Relaxed point defects in ZrTi7N8 (Fm-3m)

Each is one defect in a periodic cell, named by the atoms that it adds and removes. Nearby atoms may have rearranged, and its site needn't be the most stable one. Unless it was free, the lattice is the bulk crystal's, which may come from another functional.

I in place of one N atom (IN47Ti42Zr6), relaxed in r2SCAN:
96
Lattice="8.5689 4.2844 -4.2844 4.2844 -8.5689 -4.2844 -8.5689 4.2844 -4.2844" pbc="T T T"
N 2.142 -2.136 -10.706
Ti 6.437 -0.37 -10.717
Ti 2.108 -0.012 -10.698
N 4.265 -0.012 -10.656
Ti 3.911 2.134 -10.703
N 1.999 2.153 -10.722
Ti -2.155 -2.146 -8.94
Zr -4.274 -4.279 -8.557
Ti -0.008 -4.271 -8.566
N 2.099 -4.261 -8.557
N 0.02 -2.194 -8.58
Ti 6.432 -2.168 -8.561
N 8.554 -2.201 -8.57
Ti 2.176 -2.122 -8.58
N 4.304 -2.096 -8.568
Ti 10.679 -2.142 -8.598
N -2.204 0.014 -8.583
Zr -0.029 -0.008 -8.561
N 2.189 0.002 -8.571
Ti 4.313 0.006 -8.575
N 6.373 -0.014 -8.555
Zr 8.546 0.009 -8.578
Ti 2.108 2.129 -8.557
N 4.265 2.088 -8.557
N -0.018 2.198 -8.571
Ti -0.016 4.288 -8.556
N 2.085 4.263 -8.579
Ti 2.139 6.4 -8.582
N 10.654 -4.275 -8.548
N 0.004 6.373 -8.549
Ti 6.437 2.148 -8.199
N 0.025 -4.297 -6.483
Ti 6.429 -4.278 -6.454
N 8.551 -4.282 -6.482
N -4.31 0.013 -6.477
N 4.304 -0.001 -6.473
N 0 4.284 -6.482
Ti 2.173 -4.313 -6.42
N 4.3 -4.288 -6.384
N 2.289 -2.153 -6.416
I -2.14 -2.141 -6.428
Ti 0.376 -2.136 -6.433
Ti 4.262 -2.144 -6.425
N 6.428 -2.142 -6.426
Ti 8.595 -2.141 -6.428
N 0.02 0.011 -6.375
Ti 2.176 0.011 -6.446
Ti 6.432 -0.008 -6.4
N 8.554 0.001 -6.367
Ti 10.679 0.029 -6.427
Ti -2.155 0.371 -6.422
N 2.142 2.137 -6.433
Ti 4.265 2.137 -6.414
Ti 8.584 2.138 -6.4
Ti -4.3 2.168 -6.423
Ti 0.019 2.155 -6.439
N -2.142 2.296 -6.423
N -4.29 4.306 -6.374
Ti -2.144 4.272 -6.415
Ti 2.146 4.298 -6.439
N 4.289 4.265 -6.373
Ti 6.424 4.298 -6.4
N 2.14 6.274 -6.428
Ti -0.019 6.414 -6.422
Ti 4.3 6.4 -6.423
N 6.425 2.144 -6.274
N 4.259 -6.376 -4.297
N 2.19 -4.286 -4.283
Ti 4.308 -4.291 -4.278
N 4.3 -2.185 -4.28
N 0.025 -2.086 -4.272
Ti 2.173 -2.149 -4.256
Ti 6.429 -2.115 -4.291
Zr -4.274 -0.012 -4.29
N -2.088 0.016 -4.27
Ti -0.008 -0.003 -4.298
N 2.099 -0.012 -4.308
Zr 4.297 0.011 -4.28
N 6.482 0.016 -4.268
N -0.006 2.09 -4.306
Ti 2.14 2.13 -4.272
N -4.286 2.194 -4.282
Ti -2.146 2.169 -4.268
N 4.285 2.197 -4.284
Ti 6.43 2.155 -4.298
N -6.372 4.27 -4.301
Zr 0.012 4.28 -4.296
N 2.197 4.268 -4.3
Ti 4.269 4.272 -4.288
N 2.143 2.138 -2.296
N -0.001 -0.002 -2.194
Ti 2.138 -0.016 -2.169
Ti -0.016 2.138 -2.168
Ti 4.303 2.155 -2.155
N 2.142 -2.14 -2.139
N -2.142 2.139 -2.145
